Relaxed surfaces of Te3Zn2Ga2 (I41/amd)

Miller indices refer to the conventional cell with roughly a = 4.3 Å, c = 41.6 Å. A slab's termination, or an adsorbate's site, needn't be the most stable one. Unless it was free, the lattice is the bulk crystal's, which may come from another functional.

A (001) slab (8 Ga, 12 Te and 8 Zn atoms), relaxed in r2SCAN+rVV10 with the first 16 atoms held:
28
Lattice="6.1477 0 0 0 6.1477 0 0 0 35.0363" pbc="T T F"
Te 1.537 1.537 11.636
Te 4.611 4.611 11.636
Ga 0 0 13.325
Ga 3.074 3.074 13.325
Ga 4.611 1.537 14.329
Ga 1.537 4.611 14.329
Te 3.074 0 16.018
Te 0 3.074 16.018
Zn 1.537 1.537 17.518
Zn 4.611 4.611 17.518
Te 0 0 19.021
Te 3.074 3.074 19.021
Zn 4.611 1.537 20.524
Zn 1.537 4.611 20.524
Te 3.074 0 22.024
Te 0 3.074 22.024
Zn 0 0 8.469
Te 4.423 1.724 8.542
Te 1.724 4.424 8.542
Zn 3.074 0 10.112
Zn 0 3.074 10.112
Ga 1.52 1.552 23.709
Ga 4.628 4.596 23.709
Ga 0 0 24.739
Ga 3.074 3.074 24.736
Te 4.424 1.352 26.492
Zn 0 3.074 26.527
Te 1.724 4.796 26.492

A (103) slab (12 Ga, 18 Te and 12 Zn atoms), relaxed in r2SCAN+rVV10:
42
Lattice="4.3471 0 0 -2.1735 21.7755 0 0 0 26.5661" pbc="T T F"
Te 2.174 18.037 7.479
Te 0 3.699 7.602
Zn 0 16.656 7.872
Ga 2.174 12.645 7.998
Zn 2.174 4.621 8.681
Te 0 14.272 8.822
Ga 0 1.546 9.178
Te 0 9.36 9.315
Ga 2.174 0.57 9.38
Ga 2.174 10.911 9.883
Zn 2.174 18.61 10.015
Te 0 20.016 10.649
Te 2.174 6.021 10.819
Zn 0 7.546 11.139
Zn 0 15.12 11.296
Te 2.174 16.594 11.714
Te 0 2.464 11.815
Ga 2.174 11.428 12.309
Zn 2.174 3.906 12.366
Te 0 13.025 12.877
Ga 0 21.04 13.193
Ga 0 0.233 13.373
Te 0 8.249 13.689
Zn 2.174 17.368 14.2
Ga 2.174 9.846 14.257
Te 0 18.809 14.751
Te 2.174 4.679 14.852
Zn 0 6.153 15.27
Zn 0 13.727 15.428
Te 2.174 15.252 15.747
Te 0 1.257 15.917
Zn 2.174 2.664 16.551
Ga 2.174 10.362 16.684
Ga 2.174 20.704 17.187
Te 0 11.914 17.251
Ga 0 19.727 17.388
Te 0 7.001 17.744
Zn 2.174 16.652 17.885
Ga 2.174 8.629 18.568
Zn 0 4.618 18.694
Te 0 17.574 18.964
Te 2.174 3.237 19.088

A (001) slab (8 Ga, 12 Te and 8 Zn atoms), relaxed in r2SCAN+rVV10:
28
Lattice="4.3471 0 0 0 8.6941 0 0 0 34.0327" pbc="T T F"
Ga 2.158 4.621 6.829
Ga 2.158 7.113 7.883
Te 4.332 8.665 8.727
Te 4.332 4.386 8.778
Zn 4.332 2.206 10.262
Zn 4.332 6.496 10.364
Te 2.158 2.161 11.771
Te 2.158 6.533 11.857
Zn 2.158 0.031 13.331
Zn 2.158 4.319 13.301
Te 4.332 0.023 14.828
Te 4.332 4.336 14.802
Ga 4.332 2.193 16.522
Ga 4.332 6.518 16.487
Ga 2.158 2.19 17.522
Ga 2.158 6.515 17.486
Te 2.158 4.371 19.206
Te 2.158 8.685 19.181
Zn 4.332 4.389 20.707
Zn 4.332 8.677 20.677
Te 4.332 2.175 22.151
Te 4.332 6.547 22.237
Zn 2.158 2.212 23.644
Zn 2.158 6.501 23.746
Te 2.158 4.322 25.23
Te 2.158 0.043 25.281
Ga 4.332 1.595 26.126
Ga 4.332 4.087 27.179

A (1 1 14) slab (20 Ga, 30 Te and 20 Zn atoms), relaxed in r2SCAN+rVV10:
70
Lattice="6.1477 0 0 0 29.9104 0 0 0 23.1462" pbc="T T F"
Ga 5.853 4.067 6.777
Ga 1.832 19.022 6.777
Te 1.613 6.084 7.107
Te 1.633 10.417 7.107
Te 6.072 21.04 7.107
Te 6.052 25.372 7.107
Te 1.719 14.701 7.221
Te 5.965 29.656 7.221
Ga 1.03 2.107 7.771
Zn 0.43 8.238 7.807
Ga 0.506 17.062 7.771
Zn 1.107 23.193 7.807
Zn 0.467 12.549 7.915
Zn 1.07 27.504 7.915
Ga 2.985 1.745 9.307
Zn 2.934 6.015 9.34
Zn 3.034 10.345 9.314
Ga 4.7 16.7 9.307
Zn 4.751 20.97 9.34
Zn 4.651 25.3 9.314
Te 4.597 3.924 9.391
Te 4.541 8.189 9.415
Te 3.088 18.879 9.391
Te 3.143 23.144 9.415
Te 4.575 12.52 9.505
Ga 3.114 14.835 9.518
Te 3.11 27.475 9.505
Ga 4.571 29.79 9.518
Ga 1.549 14.533 11.39
Ga 6.136 29.488 11.39
Te 1.498 10.375 11.532
Te 0.039 25.33 11.532
Te 1.498 1.845 11.614
Zn 6.057 3.999 11.58
Te 1.504 6.11 11.573
Zn 6.057 8.222 11.567
Te 0.039 16.8 11.614
Zn 1.628 18.954 11.58
Te 0.033 21.065 11.573
Zn 1.628 23.177 11.567
Ga 6.136 12.643 11.756
Ga 1.549 27.598 11.756
Ga 4.571 12.341 13.628
Te 3.11 14.656 13.641
Ga 3.114 27.296 13.628
Te 4.575 29.611 13.641
Te 4.541 4.032 13.731
Te 3.143 18.987 13.731
Zn 3.034 1.876 13.832
Zn 2.934 6.206 13.806
Te 4.597 8.297 13.756
Ga 2.985 10.475 13.839
Zn 4.651 16.831 13.832
Zn 4.751 21.161 13.806
Te 3.088 23.252 13.756
Ga 4.7 25.431 13.839
Zn 1.07 14.627 15.231
Zn 0.467 29.582 15.231
Zn 0.43 3.982 15.339
Zn 1.107 18.937 15.339
Ga 1.03 10.114 15.375
Ga 0.506 25.069 15.375
Te 5.965 12.475 15.925
Te 1.719 27.43 15.925
Te 1.633 1.803 16.04
Te 1.613 6.136 16.039
Te 6.052 16.758 16.04
Te 6.072 21.091 16.039
Ga 5.853 8.153 16.369
Ga 1.832 23.109 16.369

A (101) slab (12 Ga, 18 Te and 12 Zn atoms), relaxed in r2SCAN+rVV10:
42
Lattice="4.3471 0 0 -2.1735 20.8897 0 0 0 26.7745" pbc="T T F"
Te 0 6.953 7.009
Te 0 12.931 7.501
Ga 2.174 14.604 7.724
Zn 2.174 8.072 7.879
Te 2.174 20.618 8.367
Ga 0 5.178 9.002
Zn 0 19.348 8.982
Ga 2.174 4.266 9.396
Zn 0 11.455 9.61
Te 2.174 9.897 9.674
Ga 2.174 15.542 10.027
Te 0 17.211 10.424
Zn 0 0.743 10.777
Te 2.174 2.242 11.117
Te 0 6.64 11.409
Zn 2.174 8.162 11.65
Te 0 12.655 11.992
Ga 2.174 14.341 12.202
Zn 0 18.442 12.774
Te 2.174 19.966 12.835
Ga 2.174 3.763 13.406
Ga 0 4.76 13.369
Te 2.174 9.447 13.94
Zn 0 10.971 14
Ga 2.174 15.072 14.572
Te 0 16.757 14.783
Zn 0 0.36 15.124
Te 2.174 1.883 15.365
Te 0 6.281 15.658
Zn 2.174 7.78 15.998
Te 0 12.202 16.351
Ga 2.174 13.87 16.748
Te 2.174 19.515 17.101
Zn 0 17.958 17.165
Ga 0 4.257 17.379
Ga 2.174 3.344 17.772
Zn 0 10.064 17.793
Te 2.174 8.794 18.407
Zn 0 0.451 18.896
Ga 2.174 14.808 19.05
Te 0 16.481 19.273
Te 2.174 1.57 19.765
